Relaxed structures: amorphous Zn62Ge30In8 oxide

A learned potential made each cell by melting and quenching, and DFT then relaxed it at 0 K.

A cell of the glass, with its volume free (Ge13In4O59Zn27), relaxed in r2SCAN+rVV10:
103
Lattice="10.8745 0 0 0 10.8745 0 0 0 10.8745" pbc="T T T"
O 4.297 6.598 0.074
In 1.4 9.944 0.079
Zn 10.243 7.528 0.466
O 6.622 1.386 0.849
O 0.377 2.565 1.364
O 10.513 5.743 1.379
O 4.437 8.816 1.527
Zn 7.926 8.964 1.489
Zn 2.47 3.145 1.582
O 7.26 7.118 1.72
Zn 3.719 6.881 1.824
O 9.781 8.519 2.137
O 1.569 10.381 2.06
Ge 7.328 0.881 2.366
O 9.097 1.054 2.375
O 3.709 2.014 2.444
O 1.873 7.161 2.359
Ge 9.963 2.562 2.598
O 8.755 3.853 2.705
Ge 0.851 5.792 2.659
O 6.959 10.113 2.744
Zn 9.045 6.864 2.867
Zn 3.03 0.34 2.975
O 1.837 4.383 3.007
Zn 0.29 9.461 3.165
Zn 6.28 6.324 3.276
Zn 5.366 8.903 3.279
O 5.97 4.401 3.499
O 4.526 7.031 3.595
O 6.729 1.925 3.655
Zn 4.656 2.959 3.703
Ge 7.449 3.575 3.899
O 10.73 6.149 4.109
O 10.745 2.682 4.173
Zn 2.766 7.483 4.24
O 7.967 6.308 4.304
O 4.282 10.255 4.32
O 1.436 8.786 4.656
O 2.097 1.006 4.755
O 10.367 10.731 4.778
Zn 1.982 4.249 4.979
O 6.503 8.563 5.025
Ge 0.452 1.319 5.149
Zn 9.681 4.982 5.34
O 3.809 3.555 5.437
O 8.212 3.648 5.448
O 2.526 6.067 5.529
O 9.258 8.44 5.47
Zn 2.683 10.109 5.479
Zn 0.218 7.587 5.572
In 5.957 10.542 5.598
Ge 7.661 7.342 5.819
O 7.936 0.232 6.113
Ge 9.337 10.077 6.12
O 5.794 1.746 6.208
O 6.35 6.085 6.312
O 0.549 4.389 6.403
In 4.334 5.738 6.436
O 8.927 6.178 6.74
O 0.12 1.625 6.822
Ge 4.509 2.721 6.873
Zn 7.379 4.692 7.118
Zn 7.537 1.764 7.241
O 2.36 9.969 7.315
O 0.816 7.228 7.423
O 7.486 8.212 7.488
O 4.308 7.524 7.577
O 5.351 10.055 7.57
O 5.233 4.105 7.726
Ge 1.195 5.496 7.685
O 10.059 10.068 7.719
Zn 10.281 3.256 7.763
O 3.433 1.847 7.888
Zn 0.905 0.239 8.016
Ge 5.808 8.394 7.965
O 8.361 3.328 8.053
Zn 2.442 8.201 8.093
O 2.841 5.175 8.155
Zn 9.607 6.867 8.408
Zn 3.751 10.817 8.569
O 10.787 5.197 8.868
O 6.852 1.384 9.096
O 0.457 2.643 9.308
Zn 2.406 2.394 9.475
O 2.072 0.475 9.611
Zn 9.404 9.833 9.551
In 4.346 4.883 9.746
O 5.964 8.037 9.714
Zn 7.349 3.149 9.863
O 2.897 8.695 9.942
O 0.042 8.645 10.01
O 6.362 4.727 10.206
O 8.86 6.62 10.174
O 4.904 10.401 10.251
Ge 6.509 0.232 10.353
Zn 9.788 4.909 10.554
O 7.782 9.899 10.618
O 10.323 0.33 10.653
Ge 10.444 2.035 10.664
O 3.042 3.642 10.723
Ge 4.496 8.508 10.682
Zn 6.975 6.455 10.773
O 9.07 3.131 10.859

A cell of the glass, with its volume free (Ge13In4O59Zn27), relaxed in r2SCAN+rVV10:
103
Lattice="10.8625 0 0 0 10.8625 0 0 0 10.8625" pbc="T T T"
O 10.056 7.932 0.11
O 6.401 8.051 0.184
O 8.173 10.188 0.182
Ge 10.589 1.823 0.45
Zn 2.77 7.127 0.496
O 8.147 4.131 0.595
Zn 4.671 3.302 0.657
Ge 7.469 2.454 0.882
O 4.839 5.249 0.985
O 10.637 0.15 1.075
Ge 3.357 0.444 1.277
Zn 1.157 4.1 1.32
O 10.485 5.492 1.445
O 4.941 10.562 1.374
O 3.413 2.138 1.668
O 10.697 2.752 1.943
Ge 8.862 5.198 1.911
Ge 8.702 10.49 1.894
O 7.507 6.327 1.994
O 8.301 1.383 2.068
O 6.303 3.024 2.121
Zn 6.487 8.015 2.192
Zn 6.059 4.991 2.441
O 2.641 7.311 2.38
O 2.363 10.43 2.439
O 7.285 9.737 2.647
O 2.557 4.389 2.658
Zn 0.634 0.166 3.02
O 9.796 10.033 3.23
Zn 5.645 10.557 3.304
Ge 2.373 5.927 3.44
Zn 3.596 2.826 3.516
O 8.665 4.39 3.471
O 5.105 8.645 3.543
Zn 3.165 8.918 3.549
Zn 9.584 2.648 3.622
Zn 6.521 2.394 3.986
O 5.196 4.058 4.096
O 4.983 1.223 4.199
O 0.805 5.784 4.207
O 10.82 1.289 4.447
O 9.352 7.422 4.442
O 6.431 6.397 4.555
Zn 8.377 5.809 4.803
O 3.483 6.246 4.815
O 1.461 8.386 4.751
O 8.122 1.912 4.875
Ge 0.102 7.211 5.001
Zn 6.361 8.328 5.006
Ge 5.034 5.495 5.081
In 9.141 10.81 5.1
O 2.767 2.657 5.296
O 3.248 10.091 5.425
Zn 0.88 2.532 5.608
O 7.412 9.792 5.594
Zn 3.916 0.984 5.835
O 10.219 3.727 5.982
Ge 1.958 9.263 6.268
O 0.332 10.009 6.406
Zn 8.785 2.576 6.612
O 0.193 7.002 6.73
Zn 3.493 3.628 6.788
O 4.94 4.97 6.771
O 8.109 5.678 6.75
O 6.078 7.762 7.037
O 9.307 0.717 7.189
In 0.07 5.08 7.329
Zn 7.166 9.712 7.429
Zn 6.595 4.488 7.541
O 4.264 1.918 7.598
O 0.88 2.003 7.575
Ge 0.183 0.367 7.704
O 2.608 8.336 7.652
Ge 7.504 6.939 7.825
O 2.143 4.649 7.867
Zn 4.408 7.611 7.948
O 7.545 2.983 8.101
O 2.125 10.764 8.077
O 8.272 8.344 8.493
Zn 5.934 1.855 8.617
O 6.813 0.093 8.792
In 2.475 1.914 9.019
O 10.026 5.103 9.139
O 6.907 5.805 9.07
O 4.573 9.291 9.137
Ge 2.853 9.6 9.204
Zn 8.677 0.395 9.312
O 10.579 10.75 9.325
Ge 2.883 5.043 9.426
Zn 8.64 3.913 9.506
O 3.934 6.467 9.472
O 3.697 3.524 9.764
O 3.014 0.324 10.391
O 9.009 2.035 10.43
O 2.007 8.681 10.439
O 1.066 2.579 10.497
Zn 10.706 6.247 10.498
Zn 5.726 6.277 10.545
Zn 8.287 8.182 10.521
In 5.979 10.071 10.529
O 6.158 2.067 10.594
O 1.755 5.519 10.706
Zn 0.227 9.469 10.721

A cell of the glass, with its volume free (Ge13In4O58Zn26), relaxed in r2SCAN+rVV10:
101
Lattice="10.8683 0 0 0 10.8683 0 0 0 10.8683" pbc="T T T"
In 7.667 0.78 0.174
Zn 4.593 4.788 0.227
O 9.595 7.953 0.41
O 6.649 8.124 0.47
Zn 0.423 9.057 0.513
Ge 1.728 6.022 0.562
O 3.136 1.748 0.664
O 9.151 4.792 0.697
O 3.502 6.246 0.74
Zn 5.065 1.913 0.979
O 1.767 4.241 1.061
Zn 7.169 4.521 1.137
Zn 5.192 9.554 1.29
O 6.091 0.361 1.552
O 0.448 1.481 1.616
Zn 9.892 3.089 1.633
O 5.298 3.712 1.639
Ge 7.974 8.452 1.593
O 8.643 10.111 1.573
Ge 2.168 1.65 2.108
O 0.992 6.272 2.202
O 0.489 9.248 2.461
O 8.655 1.835 2.555
O 8.661 7.173 2.619
O 4.045 8.614 2.714
Ge 1.372 4.513 2.847
In 10.159 0.126 2.896
Zn 10.54 7.504 2.983
O 2.611 0.32 3.112
O 7.399 4.264 3.119
O 6.662 8.914 3.07
O 2.371 3.005 3.226
Zn 2.311 9.272 3.229
O 10.626 3.92 3.266
Zn 5.196 4.424 3.394
Zn 7.021 10.81 3.403
O 5.732 6.302 3.462
Ge 7.717 2.667 3.802
Ge 5.294 7.951 3.761
Zn 7.739 6.088 3.896
O 6.333 1.637 4.092
O 8.768 10.508 4.392
O 2.016 5.153 4.451
O 0.13 0.855 4.753
O 10.851 7.274 4.824
Zn 10.556 2.833 4.928
Zn 2.155 0.744 5.025
O 4.519 3.666 5.001
O 8.542 2.862 5.319
O 2.144 9.205 5.255
Ge 2.872 3.933 5.463
O 5.163 8.125 5.532
O 3.929 0.465 5.694
Zn 5.191 1.873 5.686
O 7.895 6.077 5.737
O 1.918 2.539 5.938
Zn 0.62 5.724 5.933
Ge 0.696 8.434 5.932
Ge 9.573 0.021 5.958
O 10.615 4.164 6.487
Zn 8.689 4.626 6.556
Zn 6.425 6.872 6.618
In 3.998 9.549 6.63
O 10.451 9.541 6.65
O 7.847 10.675 6.762
O 2.787 4.946 6.929
O 9.899 1.344 7.126
O 1 7.203 7.143
Zn 7.933 1.878 7.166
O 6.034 2.324 7.352
Zn 0.587 2.525 7.364
O 5.662 5.33 7.625
Ge 4.002 5.345 8.133
O 7.011 8.026 8.083
Ge 7.147 9.778 8.139
O 5.431 10.243 8.08
O 8.272 3.577 8.152
O 2.558 9.426 8.18
Zn 5.161 1.238 8.68
O 3.67 6.952 8.743
Zn 1.784 7.655 8.737
Zn 6.429 3.789 8.842
O 3.217 1.174 8.946
O 8.836 6.063 9.213
O 0.68 2.76 9.281
O 3.809 4.126 9.413
In 9.732 3.866 9.511
O 7.998 10.315 9.541
Ge 2.75 10.486 9.58
Zn 7.022 6.901 9.652
Zn 2.52 2.8 9.945
O 6.175 2.092 10.171
O 0.404 5.632 10.178
O 1.109 10.514 10.291
Zn 0.07 1.204 10.385
O 6.389 5.206 10.375
Zn 3.84 7.778 10.525
O 9.292 2.121 10.748
Ge 9.691 6.314 10.688
O 1.663 7.736 10.681
O 3.885 9.669 10.685

A cell of the glass, with its volume free (Ge13In4O59Zn27), relaxed in r2SCAN+rVV10:
103
Lattice="10.8793 0 0 0 10.8793 0 0 0 10.8793" pbc="T T T"
Zn 1.844 7.315 0.038
O 9.468 3.465 0.126
O 2.868 10.624 0.216
Zn 0.61 4.171 0.292
O 8.691 6.139 0.261
O 4.654 2.091 0.436
Ge 9.726 1.798 0.748
O 0.806 2.255 0.722
O 6.687 4.064 0.68
O 8.003 1.079 0.813
Zn 8.017 9.981 1.106
O 3.948 4.396 1.152
Zn 0.18 9.274 1.337
O 6.221 9.586 1.59
O 0.823 7.353 1.721
O 5.638 6.821 1.812
Zn 9.823 6.797 1.791
Ge 2.972 10.037 1.846
O 3.409 8.376 1.974
Zn 3.888 2.406 2.14
O 9.321 8.902 2.065
O 0.136 4.501 2.181
O 1.339 10.385 2.439
O 9.986 1.401 2.457
O 4.077 0.333 2.609
Zn 1.014 1.43 2.657
Ge 5.983 8.298 2.712
In 4.907 5.053 2.828
Zn 2.227 7.265 3.076
O 2.352 2.508 3.414
Ge 9.71 4.253 3.389
O 9.112 5.905 3.356
Zn 8.38 1.273 3.49
O 8.252 3.252 3.551
Zn 1.586 4.297 3.578
O 4.988 2.995 3.798
O 3.033 5.551 3.822
O 7.318 8.127 3.92
Ge 5.074 10.762 4.001
O 6.661 0.56 4.081
O 4.975 8.974 4.11
Zn 9.032 9.118 4.056
O 6.077 5.418 4.416
Zn 7.74 6.306 4.569
O 10.835 3.966 4.709
O 9.082 0.018 4.94
Zn 3.554 2.336 4.962
O 2.173 7.721 4.992
In 6.623 3.484 5.064
O 4.102 0.439 5.344
O 10.066 7.992 5.418
O 1.156 10.187 5.596
Zn 3.36 6.159 5.655
Zn 6.177 8.09 5.848
Ge 0.819 8.456 5.77
Zn 7.398 0.178 5.994
Zn 10.499 0.383 6.135
Zn 2.933 10.122 6.285
O 8.273 3.029 6.425
Zn 10.071 3.599 6.469
O 7.59 6.541 6.49
O 4.781 6.994 6.682
O 0.349 2.01 6.789
O 3.307 2.549 6.84
O 6.302 1.464 6.905
Zn 9.399 6.7 6.936
O 7.036 9.433 6.854
O 5.934 3.979 6.997
O 10.627 5.236 7.366
O 2.541 5.855 7.481
O 1.193 8.255 7.539
Ge 1.809 2.265 7.699
O 3.894 9.597 7.777
Ge 7.126 2.85 7.888
In 6.122 5.806 7.915
In 4.613 1.078 8.047
Zn 3.433 7.59 8.025
O 10.158 10.301 8.01
Ge 1.188 5.238 8.38
O 9.647 7.575 8.65
Zn 6.412 9.31 8.615
O 2.397 0.931 8.681
O 8.343 1.623 8.733
Ge 10.872 8.788 8.727
O 1.427 3.529 8.851
O 7.805 4.45 8.888
Ge 9.048 0.152 9.227
O 5.847 2.575 9.259
O 6.381 7.464 9.341
O 5.484 10.714 9.566
O 4.927 5.179 9.662
Zn 3.835 9.654 9.789
Zn 8.211 7.565 9.907
O 8.169 9.671 9.948
O 3.48 7.74 9.993
O 0.991 5.739 10.072
O 0.696 8.957 10.294
O 10.306 0.555 10.435
Zn 1.542 0.946 10.416
Ge 8.099 4.543 10.631
Ge 5.097 3.741 10.694
Zn 6.274 1.137 10.777
Zn 5.048 6.838 10.776
